Relaxed structures from a DFT study of these cases:
- butanethiol adsorbed on aminated monoclinic HfO2(001), with 3.8 bridging NH2 and 3.8 bridging OH per nm²
- the reaction BuSH → SBu* + H* (by S-H scission; BuSH = butanethiol) on aminated monoclinic HfO2(001), with 3.8 bridging NH2 and 3.8 bridging OH per nm²
- the reaction NH2* + BuSH → SBu* + NH3 (BuSH = butanethiol) on aminated monoclinic HfO2(001), with 3.8 bridging NH2 and 3.8 bridging OH per nm²

They can include metastable forms and reference structures, such as a clean host or a free molecule. Learned potentials proposed many of the starting structures, and made any amorphous part.

A slab (C4H34Hf32N8O64S), relaxed in r2SCAN+rVV10 with the first 40 atoms held:
143
Lattice="10.179 0 0 0 10.3684 0 0 0 32.5" pbc="T T F"
H 4.284 1.05 6.001
H 9.374 1.047 6
H 4.287 6.232 6
H 9.374 6.232 6.001
H 3.098 2.048 6.49
H 8.188 2.046 6.488
H 3.101 7.232 6.486
H 8.187 7.23 6.488
N 3.767 1.36 6.815
N 8.857 1.359 6.814
N 3.769 6.544 6.813
N 8.856 6.543 6.814
O 4.429 3.962 7.258
O 9.518 3.962 7.258
O 4.428 9.146 7.258
O 9.518 9.146 7.258
H 0.518 0.019 7.366
H 5.608 0.019 7.366
H 0.519 5.203 7.366
H 5.607 5.203 7.37
O 1.145 0.739 7.639
O 6.234 0.739 7.64
O 1.146 5.924 7.638
O 6.234 5.924 7.642
Hf 2.993 4.974 8.156
Hf 8.082 4.974 8.157
Hf 2.992 10.158 8.157
Hf 8.082 10.158 8.157
Hf 5.071 2.412 8.382
Hf 10.161 2.412 8.382
Hf 5.071 7.597 8.382
Hf 10.16 7.596 8.382
O 1.775 3.385 8.637
O 6.864 3.384 8.637
O 1.775 8.568 8.637
O 6.864 8.569 8.637
O 3.574 1.24 9.471
O 8.664 1.239 9.47
O 3.574 6.424 9.47
O 8.663 6.423 9.471
O 4.038 3.897 9.773
O 9.128 3.896 9.773
O 4.037 9.082 9.777
O 9.131 9.082 9.772
O 0.784 1.69 10.329
O 5.87 1.692 10.328
O 0.781 6.874 10.327
O 5.871 6.876 10.33
Hf 2.465 2.776 10.657
Hf 7.554 2.774 10.654
Hf 2.461 7.963 10.658
Hf 7.554 7.96 10.654
Hf 4.697 0.224 11.11
Hf 9.794 0.22 11.112
Hf 4.696 5.408 11.109
Hf 9.786 5.406 11.108
O 1.319 4.298 11.367
O 6.409 4.3 11.365
O 1.325 9.487 11.376
O 6.414 9.491 11.358
O 8.222 1.333 12.047
O 3.127 6.521 12.046
O 8.217 6.517 12.044
O 3.125 1.333 12.055
O 3.623 3.837 12.328
O 8.711 3.839 12.33
O 3.626 9.029 12.339
O 8.718 9.022 12.323
O 0.342 0.867 13.023
O 5.43 0.866 13.012
O 5.421 6.047 13.015
O 0.342 6.053 13.009
Hf 2.058 4.948 13.264
Hf 7.14 4.947 13.263
Hf 2.069 10.141 13.288
Hf 7.145 10.131 13.259
Hf 4.285 2.395 13.726
Hf 9.372 2.4 13.718
Hf 4.285 7.591 13.72
Hf 9.383 7.586 13.711
O 0.884 3.472 14.034
O 5.979 3.465 14.033
O 0.905 8.645 14.027
O 6.002 8.623 13.999
O 2.711 1.283 14.638
O 7.788 1.276 14.611
O 2.706 6.465 14.607
O 7.807 6.455 14.603
O 3.183 3.942 14.894
O 8.27 3.937 14.901
O 3.204 9.141 14.931
O 8.285 9.125 14.883
O 4.96 1.82 15.741
O 4.97 6.992 15.743
O 10.047 7 15.749
O 10.031 1.827 15.751
Hf 6.782 7.919 15.949
Hf 1.666 2.761 15.982
Hf 6.763 2.754 15.984
Hf 1.677 7.947 15.975
Hf 8.836 0.213 16.213
Hf 3.747 5.4 16.214
Hf 8.843 5.389 16.222
Hf 3.755 0.238 16.307
O 5.637 9.601 16.615
O 5.607 4.445 16.691
O 0.52 4.456 16.702
O 0.513 9.639 16.671
H 6.243 10.318 16.938
H 1.134 0.001 16.955
H 1.147 5.178 16.981
H 6.231 5.164 16.98
O 2.235 1.219 17.149
O 7.395 1.211 17.147
O 2.311 6.408 17.131
O 7.401 6.394 17.135
N 2.972 3.829 17.541
N 8.092 8.979 17.528
N 8.068 3.813 17.559
N 2.944 8.982 17.568
H 8.773 8.289 17.822
H 8.734 3.12 17.88
H 3.682 3.185 17.868
H 3.59 8.269 17.886
H 2.457 4.132 18.359
H 7.543 4.115 18.371
H 7.57 9.238 18.354
H 2.405 9.263 18.379
S 4.658 1.238 18.975
H 5.515 8.762 18.952
H 6.787 0.474 19.501
H 3.524 0.886 19.601
H 6.543 6.553 19.574
C 5.823 0.251 19.967
C 5.532 9.128 19.982
H 4.53 8.951 20.388
H 7.568 8.622 20.482
C 6.376 6.836 20.618
C 6.556 8.338 20.794
H 5.366 6.527 20.898
H 5.839 0.669 20.976
H 7.08 6.274 21.235
H 6.477 8.614 21.851

A slab (C4H34Hf32N8O64S), relaxed in r2SCAN+rVV10 with the first 40 atoms held:
143
Lattice="10.179 0 0 0 10.3684 0 0 0 32.5" pbc="T T F"
H 4.284 1.05 6.001
H 9.374 1.047 6
H 4.287 6.232 6
H 9.374 6.232 6.001
H 3.098 2.048 6.49
H 8.188 2.046 6.488
H 3.101 7.232 6.486
H 8.187 7.23 6.488
N 3.767 1.36 6.815
N 8.857 1.359 6.814
N 3.769 6.544 6.813
N 8.856 6.543 6.814
O 4.429 3.962 7.258
O 9.518 3.962 7.258
O 4.428 9.146 7.258
O 9.518 9.146 7.258
H 0.518 0.019 7.366
H 5.608 0.019 7.366
H 0.519 5.203 7.366
H 5.607 5.203 7.37
O 1.145 0.739 7.639
O 6.234 0.739 7.64
O 1.146 5.924 7.638
O 6.234 5.924 7.642
Hf 2.993 4.974 8.156
Hf 8.082 4.974 8.157
Hf 2.992 10.158 8.157
Hf 8.082 10.158 8.157
Hf 5.071 2.412 8.382
Hf 10.161 2.412 8.382
Hf 5.071 7.597 8.382
Hf 10.16 7.596 8.382
O 1.775 3.385 8.637
O 6.864 3.384 8.637
O 1.775 8.568 8.637
O 6.864 8.569 8.637
O 3.574 1.24 9.471
O 8.664 1.239 9.47
O 3.574 6.424 9.47
O 8.663 6.423 9.471
O 4.038 3.897 9.773
O 9.128 3.896 9.773
O 4.037 9.082 9.777
O 9.131 9.081 9.772
O 0.784 1.69 10.329
O 5.87 1.692 10.329
O 0.781 6.875 10.328
O 5.871 6.876 10.33
Hf 2.466 2.776 10.658
Hf 7.554 2.774 10.655
Hf 2.461 7.963 10.659
Hf 7.554 7.96 10.654
Hf 4.697 0.223 11.11
Hf 9.794 0.22 11.112
Hf 4.696 5.408 11.109
Hf 9.786 5.406 11.108
O 1.318 4.297 11.367
O 6.408 4.299 11.365
O 1.325 9.486 11.377
O 6.413 9.49 11.358
O 8.221 1.332 12.047
O 3.126 6.52 12.045
O 8.217 6.516 12.045
O 3.125 1.333 12.056
O 3.623 3.836 12.328
O 8.711 3.838 12.329
O 3.626 9.028 12.339
O 8.717 9.021 12.323
O 0.341 0.866 13.024
O 5.429 0.865 13.013
O 5.421 6.046 13.015
O 0.342 6.052 13.009
Hf 2.058 4.947 13.264
Hf 7.139 4.945 13.263
Hf 2.068 10.14 13.288
Hf 7.146 10.13 13.259
Hf 4.283 2.393 13.726
Hf 9.372 2.4 13.718
Hf 4.285 7.592 13.721
Hf 9.382 7.584 13.711
O 0.884 3.471 14.034
O 5.978 3.464 14.033
O 0.905 8.643 14.026
O 6.001 8.622 14
O 2.71 1.282 14.639
O 7.788 1.276 14.611
O 2.706 6.464 14.607
O 7.806 6.454 14.604
O 3.182 3.941 14.893
O 8.269 3.936 14.9
O 3.204 9.139 14.931
O 8.284 9.124 14.883
O 4.959 1.818 15.742
O 4.969 6.991 15.744
O 10.046 6.999 15.748
O 10.03 1.827 15.752
Hf 1.665 2.76 15.982
Hf 6.762 2.751 15.983
Hf 1.677 7.945 15.974
Hf 6.781 7.917 15.95
Hf 8.836 0.211 16.213
Hf 3.746 5.398 16.214
Hf 8.842 5.388 16.222
Hf 3.755 0.235 16.308
O 5.636 9.599 16.618
O 5.607 4.443 16.692
O 0.519 4.455 16.702
O 0.513 9.638 16.67
H 6.243 10.316 16.939
H 1.134 0 16.955
H 1.146 5.177 16.98
H 6.231 5.162 16.981
O 2.235 1.218 17.149
O 7.394 1.208 17.146
O 2.309 6.404 17.129
O 7.401 6.393 17.137
N 2.972 3.826 17.539
N 8.094 8.979 17.528
N 8.068 3.81 17.558
N 2.944 8.979 17.569
H 8.776 8.289 17.822
H 8.735 3.119 17.879
H 3.682 3.181 17.866
H 3.59 8.267 17.889
H 2.459 4.13 18.358
H 7.542 4.111 18.37
H 7.573 9.238 18.355
H 2.403 9.259 18.379
S 4.644 1.233 18.972
H 5.54 8.765 18.965
H 6.784 0.496 19.496
H 3.514 0.864 19.596
H 6.586 6.574 19.609
C 5.824 0.266 19.966
C 5.552 9.14 19.992
H 4.552 8.952 20.399
H 7.595 8.666 20.494
C 6.427 6.865 20.651
C 6.588 8.372 20.81
H 5.425 6.546 20.947
H 5.837 0.691 20.972
H 7.144 6.32 21.266
H 6.507 8.658 21.865

A slab (C4H34Hf32N8O64S), relaxed in r2SCAN+rVV10 with the first 40 atoms held:
143
Lattice="10.179 0 0 0 10.3684 0 0 0 32.5" pbc="T T F"
H 4.284 1.05 6.001
H 9.374 1.047 6
H 4.287 6.232 6
H 9.374 6.232 6.001
H 3.098 2.048 6.49
H 8.188 2.046 6.488
H 3.101 7.232 6.486
H 8.187 7.23 6.488
N 3.767 1.36 6.815
N 8.857 1.359 6.814
N 3.769 6.544 6.813
N 8.856 6.543 6.814
O 4.429 3.962 7.258
O 9.518 3.962 7.258
O 4.428 9.146 7.258
O 9.518 9.146 7.258
H 0.518 0.019 7.366
H 5.608 0.019 7.366
H 0.519 5.203 7.366
H 5.607 5.203 7.37
O 1.145 0.739 7.639
O 6.234 0.739 7.64
O 1.146 5.924 7.638
O 6.234 5.924 7.642
Hf 2.993 4.974 8.156
Hf 8.082 4.974 8.157
Hf 2.992 10.158 8.157
Hf 8.082 10.158 8.157
Hf 5.071 2.412 8.382
Hf 10.161 2.412 8.382
Hf 5.071 7.597 8.382
Hf 10.16 7.596 8.382
O 1.775 3.385 8.637
O 6.864 3.384 8.637
O 1.775 8.568 8.637
O 6.864 8.569 8.637
O 3.574 1.24 9.471
O 8.664 1.239 9.47
O 3.574 6.424 9.47
O 8.663 6.423 9.471
O 4.039 3.898 9.773
O 9.128 3.897 9.773
O 4.037 9.082 9.776
O 9.129 9.081 9.774
O 0.783 1.689 10.328
O 5.871 1.69 10.329
O 0.781 6.875 10.327
O 5.871 6.876 10.329
Hf 2.465 2.776 10.657
Hf 7.554 2.776 10.655
Hf 2.462 7.961 10.658
Hf 7.554 7.96 10.656
Hf 4.697 0.223 11.11
Hf 9.791 0.221 11.111
Hf 4.696 5.408 11.109
Hf 9.787 5.406 11.108
O 1.32 4.3 11.367
O 6.41 4.303 11.364
O 1.322 9.482 11.375
O 6.411 9.485 11.366
O 3.127 1.333 12.05
O 8.219 1.332 12.047
O 3.126 6.518 12.047
O 8.217 6.517 12.046
O 3.624 3.838 12.326
O 8.712 3.839 12.326
O 3.625 9.025 12.338
O 8.716 9.022 12.33
O 0.342 0.867 13.017
O 5.428 0.865 13.014
O 0.341 6.055 13.012
O 5.425 6.051 13.016
Hf 2.059 4.95 13.265
Hf 7.145 4.951 13.263
Hf 2.062 10.136 13.28
Hf 7.144 10.13 13.266
Hf 4.286 2.399 13.72
Hf 9.372 2.399 13.715
Hf 4.286 7.59 13.726
Hf 9.383 7.587 13.72
O 0.887 3.467 14.025
O 5.986 3.46 14.023
O 0.9 8.649 14.037
O 5.992 8.637 14.023
O 2.712 1.282 14.621
O 7.791 1.273 14.611
O 2.708 6.465 14.614
O 7.802 6.461 14.608
O 3.186 3.943 14.889
O 8.276 3.941 14.893
O 3.196 9.138 14.922
O 8.28 9.121 14.899
O 10.035 1.82 15.744
O 4.96 1.824 15.753
O 4.963 6.999 15.754
O 10.054 7.001 15.753
Hf 1.666 2.756 15.971
Hf 6.769 2.758 15.971
Hf 1.684 7.942 15.992
Hf 6.77 7.933 15.978
Hf 8.843 0.205 16.224
Hf 3.751 5.393 16.222
Hf 8.845 5.396 16.218
Hf 3.742 0.233 16.271
O 0.524 4.452 16.69
O 5.623 4.456 16.663
O 0.515 9.63 16.69
O 5.618 9.629 16.653
H 6.242 10.345 16.94
H 1.15 5.172 16.977
H 6.242 5.175 16.963
H 1.137 10.359 16.975
O 2.248 1.213 17.13
O 7.41 1.227 17.141
O 2.313 6.396 17.141
O 7.408 6.401 17.138
N 2.984 3.798 17.534
N 8.08 3.817 17.547
N 2.968 8.994 17.566
N 8.06 9.004 17.559
H 3.632 3.088 17.859
H 8.752 3.126 17.859
H 3.649 8.317 17.894
H 8.724 8.312 17.886
H 2.45 4.096 18.342
H 7.578 4.132 18.368
H 2.457 9.305 18.383
H 7.52 9.295 18.367
H 6.256 1.305 18.963
H 5.602 3.654 19.021
H 5.804 6.096 19.318
S 5.077 0.8 19.382
H 4.095 5.632 19.383
C 5.06 5.536 19.891
C 5.46 4.071 20.021
H 3.474 3.266 20.236
H 6.426 3.994 20.538
C 4.436 3.221 20.757
C 4.85 1.766 20.921
H 4.961 6.013 20.869
H 4.09 1.209 21.469
H 5.781 1.685 21.486
H 4.267 3.632 21.761

A slab (C4H34Hf32N8O64S), relaxed in r2SCAN+rVV10 with the first 40 atoms held:
143
Lattice="10.179 0 0 0 10.3684 0 0 0 32.5" pbc="T T F"
H 4.284 1.05 6.001
H 9.374 1.047 6
H 4.287 6.232 6
H 9.374 6.232 6.001
H 3.098 2.048 6.49
H 8.188 2.046 6.488
H 3.101 7.232 6.486
H 8.187 7.23 6.488
N 3.767 1.36 6.815
N 8.857 1.359 6.814
N 3.769 6.544 6.813
N 8.856 6.543 6.814
O 4.429 3.962 7.258
O 9.518 3.962 7.258
O 4.428 9.146 7.258
O 9.518 9.146 7.258
H 0.518 0.019 7.366
H 5.608 0.019 7.366
H 0.519 5.203 7.366
H 5.607 5.203 7.37
O 1.145 0.739 7.639
O 6.234 0.739 7.64
O 1.146 5.924 7.638
O 6.234 5.924 7.642
Hf 2.993 4.974 8.156
Hf 8.082 4.974 8.157
Hf 2.992 10.158 8.157
Hf 8.082 10.158 8.157
Hf 5.071 2.412 8.382
Hf 10.161 2.412 8.382
Hf 5.071 7.597 8.382
Hf 10.16 7.596 8.382
O 1.775 3.385 8.637
O 6.864 3.384 8.637
O 1.775 8.568 8.637
O 6.864 8.569 8.637
O 3.574 1.24 9.471
O 8.664 1.239 9.47
O 3.574 6.424 9.47
O 8.663 6.423 9.471
O 4.038 3.898 9.773
O 9.129 3.897 9.773
O 4.037 9.082 9.776
O 9.129 9.081 9.774
O 0.783 1.689 10.328
O 5.871 1.691 10.329
O 0.782 6.873 10.327
O 5.87 6.877 10.329
Hf 2.464 2.776 10.656
Hf 7.553 2.776 10.656
Hf 2.463 7.96 10.658
Hf 7.554 7.96 10.656
Hf 4.697 0.223 11.11
Hf 9.79 0.222 11.111
Hf 4.696 5.408 11.109
Hf 9.787 5.406 11.109
O 1.32 4.299 11.369
O 6.41 4.303 11.364
O 1.32 9.482 11.374
O 6.411 9.485 11.367
O 3.127 1.333 12.048
O 8.219 1.332 12.046
O 3.127 6.518 12.048
O 8.217 6.517 12.046
O 3.624 3.839 12.328
O 8.713 3.839 12.328
O 3.625 9.025 12.337
O 8.715 9.023 12.331
O 0.341 0.869 13.016
O 5.428 0.865 13.015
O 0.341 6.055 13.013
O 5.425 6.051 13.017
Hf 2.058 4.95 13.267
Hf 7.145 4.952 13.263
Hf 2.06 10.134 13.277
Hf 7.144 10.131 13.266
Hf 4.285 2.4 13.719
Hf 9.374 2.399 13.717
Hf 4.286 7.588 13.725
Hf 9.382 7.587 13.721
O 0.887 3.47 14.03
O 5.988 3.458 14.021
O 5.989 8.641 14.027
O 0.895 8.654 14.041
O 2.712 1.28 14.616
O 7.795 1.274 14.612
O 2.707 6.464 14.614
O 7.802 6.461 14.61
O 3.188 3.943 14.893
O 8.276 3.941 14.896
O 3.192 9.133 14.916
O 8.279 9.122 14.9
O 10.04 1.818 15.748
O 4.964 1.82 15.753
O 4.961 7.002 15.755
O 10.052 7.002 15.756
Hf 1.67 2.758 15.978
Hf 6.768 2.761 15.968
Hf 1.683 7.944 15.996
Hf 6.769 7.935 15.982
Hf 8.849 0.202 16.224
Hf 3.746 5.397 16.226
Hf 8.844 5.396 16.222
Hf 3.745 0.226 16.255
O 0.518 4.452 16.694
O 5.622 4.46 16.651
O 0.521 9.634 16.695
O 5.615 9.627 16.668
H 6.244 5.179 16.948
H 6.243 10.344 16.936
H 1.143 5.169 16.986
H 1.143 10.359 16.986
O 2.274 1.219 17.13
O 7.411 1.224 17.136
O 2.311 6.404 17.143
O 7.403 6.4 17.138
N 2.974 3.81 17.537
N 8.062 3.819 17.555
N 2.981 9.005 17.569
N 8.065 9.004 17.559
H 3.62 3.098 17.86
H 8.727 3.13 17.887
H 3.654 8.321 17.895
H 8.731 8.311 17.881
H 2.458 4.116 18.353
H 7.556 4.154 18.367
H 2.478 9.324 18.389
H 7.535 9.292 18.376
H 6.328 1.027 18.71
H 5.451 6.243 18.944
H 5.44 3.698 18.954
S 5.411 0.88 19.7
C 5.249 3.653 20.03
H 4.007 6.103 19.962
C 5.099 6.171 19.978
H 4.163 3.567 20.137
H 5.372 7.102 20.475
C 5.898 2.404 20.597
H 6.987 2.471 20.563
H 6.812 5.024 20.606
C 5.718 4.957 20.666
H 5.612 2.246 21.639
H 5.471 4.963 21.733

A slab (C4H34Hf32N8O64S), relaxed in r2SCAN+rVV10 with the first 40 atoms held:
143
Lattice="10.179 0 0 0 10.3684 0 0 0 32.5" pbc="T T F"
H 4.284 1.05 6.001
H 9.374 1.047 6
H 4.287 6.232 6
H 9.374 6.232 6.001
H 3.098 2.048 6.49
H 8.188 2.046 6.488
H 3.101 7.232 6.486
H 8.187 7.23 6.488
N 3.767 1.36 6.815
N 8.857 1.359 6.814
N 3.769 6.544 6.813
N 8.856 6.543 6.814
O 4.429 3.962 7.258
O 9.518 3.962 7.258
O 4.428 9.146 7.258
O 9.518 9.146 7.258
H 0.518 0.019 7.366
H 5.608 0.019 7.366
H 0.519 5.203 7.366
H 5.607 5.203 7.37
O 1.145 0.739 7.639
O 6.234 0.739 7.64
O 1.146 5.924 7.638
O 6.234 5.924 7.642
Hf 2.993 4.974 8.156
Hf 8.082 4.974 8.157
Hf 2.992 10.158 8.157
Hf 8.082 10.158 8.157
Hf 5.071 2.412 8.382
Hf 10.161 2.412 8.382
Hf 5.071 7.597 8.382
Hf 10.16 7.596 8.382
O 1.775 3.385 8.637
O 6.864 3.384 8.637
O 1.775 8.568 8.637
O 6.864 8.569 8.637
O 3.574 1.24 9.471
O 8.664 1.239 9.47
O 3.574 6.424 9.47
O 8.663 6.423 9.471
O 4.039 3.897 9.772
O 9.127 3.897 9.773
O 4.041 9.082 9.772
O 9.127 9.081 9.777
O 0.78 1.692 10.329
O 5.873 1.69 10.329
O 0.781 6.875 10.329
O 5.87 6.876 10.329
Hf 2.465 2.774 10.654
Hf 7.555 2.775 10.657
Hf 2.465 7.96 10.653
Hf 7.55 7.963 10.66
Hf 4.705 0.219 11.112
Hf 9.786 0.224 11.11
Hf 4.697 5.406 11.106
Hf 9.785 5.408 11.109
O 1.318 4.298 11.365
O 6.41 4.299 11.365
O 1.323 9.491 11.357
O 6.416 9.487 11.376
O 3.132 1.331 12.047
O 3.127 6.516 12.043
O 8.215 6.52 12.047
O 8.214 1.332 12.055
O 3.621 3.837 12.325
O 8.713 3.835 12.329
O 3.628 9.021 12.321
O 8.715 9.027 12.341
O 0.338 0.865 13.015
O 5.431 0.864 13.024
O 0.331 6.045 13.014
O 5.43 6.05 13.009
Hf 2.05 4.947 13.26
Hf 7.147 4.947 13.264
Hf 2.054 10.128 13.259
Hf 7.16 10.14 13.29
Hf 4.281 2.397 13.715
Hf 9.372 2.396 13.727
Hf 4.295 7.586 13.709
Hf 9.373 7.589 13.723
O 0.889 3.465 14.035
O 5.972 3.47 14.029
O 0.914 8.616 13.994
O 5.997 8.642 14.024
O 2.695 1.274 14.61
O 7.804 1.284 14.638
O 2.718 6.455 14.6
O 7.794 6.463 14.611
O 3.181 3.938 14.895
O 8.271 3.941 14.893
O 3.195 9.122 14.881
O 8.294 9.144 14.937
O 4.934 1.829 15.744
O 4.96 6.999 15.746
O 10.06 6.983 15.742
O 10.048 1.826 15.758
Hf 1.691 7.914 15.947
Hf 1.678 2.756 15.976
Hf 6.748 2.76 15.979
Hf 6.768 7.946 15.973
Hf 3.748 0.207 16.211
Hf 3.754 5.39 16.218
Hf 8.835 5.391 16.22
Hf 8.837 0.246 16.319
O 0.54 9.594 16.596
O 0.518 4.441 16.699
O 5.607 4.459 16.697
O 5.6 9.634 16.665
H 6.22 0.005 16.943
H 1.146 10.305 16.923
H 1.143 5.161 16.981
H 6.234 5.178 16.981
O 2.313 1.214 17.144
O 7.295 1.209 17.137
O 2.313 6.391 17.132
O 7.407 6.411 17.137
N 8.051 3.82 17.543
N 2.992 8.984 17.531
N 2.98 3.812 17.553
N 8.029 8.99 17.578
H 3.666 8.291 17.833
H 3.649 3.122 17.875
H 8.725 3.145 17.886
H 8.652 8.262 17.908
H 2.461 4.123 18.366
H 7.524 4.127 18.352
H 2.468 9.253 18.354
H 7.453 9.264 18.366
H 1.002 1.109 18.849
H 0.328 8.81 18.911
S 9.84 1.203 18.994
H 0.864 6.395 19.42
C 0.3 9.028 19.982
H 8.537 9.977 20.12
C 9.592 10.239 20.217
H 1.327 9.277 20.28
H 9 7.533 20.407
C 0.766 6.603 20.49
C 10.016 7.786 20.735
H 1.771 6.812 20.866
H 0.403 5.7 20.982
H 9.739 0.29 21.214
H 9.95 8 21.807

A slab (C4H34Hf32N8O64S), relaxed in r2SCAN+rVV10 with the first 40 atoms held:
143
Lattice="10.179 0 0 0 10.3684 0 0 0 32.5" pbc="T T F"
H 4.284 1.05 6.001
H 9.374 1.047 6
H 4.287 6.232 6
H 9.374 6.232 6.001
H 3.098 2.048 6.49
H 8.188 2.046 6.488
H 3.101 7.232 6.486
H 8.187 7.23 6.488
N 3.767 1.36 6.815
N 8.857 1.359 6.814
N 3.769 6.544 6.813
N 8.856 6.543 6.814
O 4.429 3.962 7.258
O 9.518 3.962 7.258
O 4.428 9.146 7.258
O 9.518 9.146 7.258
H 0.518 0.019 7.366
H 5.608 0.019 7.366
H 0.519 5.203 7.366
H 5.607 5.203 7.37
O 1.145 0.739 7.639
O 6.234 0.739 7.64
O 1.146 5.924 7.638
O 6.234 5.924 7.642
Hf 2.993 4.974 8.156
Hf 8.082 4.974 8.157
Hf 2.992 10.158 8.157
Hf 8.082 10.158 8.157
Hf 5.071 2.412 8.382
Hf 10.161 2.412 8.382
Hf 5.071 7.597 8.382
Hf 10.16 7.596 8.382
O 1.775 3.385 8.637
O 6.864 3.384 8.637
O 1.775 8.568 8.637
O 6.864 8.569 8.637
O 3.574 1.24 9.471
O 8.664 1.239 9.47
O 3.574 6.424 9.47
O 8.663 6.423 9.471
O 4.037 3.898 9.777
O 9.131 3.897 9.772
O 4.037 9.082 9.773
O 9.128 9.08 9.772
O 0.782 1.691 10.327
O 5.871 1.691 10.329
O 0.783 6.874 10.328
O 5.869 6.878 10.33
Hf 2.461 2.779 10.66
Hf 7.554 2.777 10.654
Hf 2.465 7.96 10.657
Hf 7.554 7.958 10.655
Hf 4.695 0.224 11.109
Hf 9.787 0.222 11.107
Hf 4.697 5.408 11.111
Hf 9.794 5.403 11.112
O 1.326 4.303 11.376
O 6.414 4.308 11.356
O 1.32 9.483 11.366
O 6.408 9.484 11.364
O 3.125 1.336 12.047
O 8.217 1.332 12.043
O 8.221 6.515 12.047
O 3.125 6.517 12.055
O 3.626 3.844 12.341
O 8.718 3.837 12.322
O 3.623 9.02 12.329
O 8.71 9.022 12.326
O 0.341 0.867 13.008
O 5.42 0.861 13.015
O 0.343 6.05 13.023
O 5.428 6.049 13.016
Hf 7.144 4.945 13.26
Hf 2.071 4.957 13.289
Hf 2.058 10.132 13.265
Hf 7.14 10.131 13.26
Hf 4.284 2.406 13.724
Hf 9.384 2.402 13.709
Hf 4.283 7.581 13.727
Hf 9.371 7.582 13.715
O 6.003 3.432 13.994
O 0.907 3.459 14.024
O 5.979 8.65 14.033
O 0.883 8.655 14.031
O 2.705 1.279 14.611
O 7.807 1.271 14.6
O 2.714 6.469 14.638
O 7.785 6.459 14.609
O 8.284 3.939 14.883
O 3.204 3.96 14.935
O 3.182 9.126 14.894
O 8.271 9.122 14.895
O 4.97 1.802 15.744
O 10.05 1.815 15.745
O 10.024 7.012 15.744
O 4.959 7.012 15.757
Hf 6.781 2.731 15.948
Hf 1.678 2.763 15.973
Hf 1.659 7.945 15.98
Hf 6.768 7.941 15.977
Hf 3.746 0.208 16.221
Hf 8.843 0.207 16.218
Hf 8.837 5.392 16.212
Hf 3.748 5.431 16.316
O 5.629 4.412 16.595
O 0.509 4.45 16.668
O 0.518 9.643 16.698
O 5.608 9.627 16.697
H 6.234 5.123 16.923
H 1.129 5.187 16.946
H 6.234 10.346 16.981
H 1.145 10.362 16.982
O 2.316 1.227 17.137
O 7.405 1.209 17.132
O 2.209 6.395 17.139
O 7.403 6.401 17.144
N 8.077 3.802 17.534
N 2.964 9.005 17.543
N 2.939 3.805 17.574
N 8.069 8.998 17.554
H 8.749 3.108 17.84
H 3.562 3.076 17.898
H 3.637 8.328 17.883
H 8.736 8.307 17.878
H 2.368 4.078 18.365
H 7.551 4.075 18.354
H 2.439 9.311 18.354
H 7.549 9.311 18.366
H 5.367 3.628 18.889
H 6.098 6.28 18.877
S 4.757 6.386 19.001
H 5.671 1.167 19.265
C 5.317 3.811 19.965
H 3.412 4.831 20.125
C 4.477 5.054 20.217
C 5.61 1.335 20.344
H 3.74 2.404 20.325
H 6.344 4 20.299
H 6.635 1.454 20.702
C 4.772 2.568 20.658
H 5.192 0.438 20.804
H 4.643 5.46 21.216
H 4.726 2.729 21.74
